Relaxed surfaces of Ag2ZnSiTe4 (I-42m)

Miller indices refer to the conventional cell with roughly a = 6.0 Å, c = 12.6 Å. A slab's termination, or an adsorbate's site, needn't be the most stable one. Unless it was free, the lattice is the bulk crystal's, which may come from another functional.

A (001) slab (6 Ag, 3 Si, 12 Te and 3 Zn atoms), relaxed in r2SCAN+rVV10 with the first 10 atoms held:
24
Lattice="5.9757 0 0 0 5.9757 0 0 0 33.5613" pbc="T T F"
Ag 2.988 0 13.587
Ag 0 2.988 13.587
Te 1.431 1.431 15.301
Te 4.545 4.545 15.301
Si 0 0 16.781
Zn 2.988 2.988 16.781
Te 4.545 1.431 18.26
Te 1.431 4.545 18.26
Ag 2.988 0 19.974
Ag 0 2.988 19.974
Ag 0 2.988 8.211
Te 1.859 1.325 8.762
Te 4.117 4.651 8.762
Zn 0 0 10.233
Si 2.988 2.988 10.342
Te 4.462 1.554 11.826
Te 1.514 4.422 11.826
Te 1.514 1.554 21.736
Te 4.462 4.422 21.736
Si 2.988 2.988 23.219
Zn 0 0 23.329
Te 4.117 1.325 24.8
Te 1.859 4.651 24.8
Ag 0 2.988 25.35
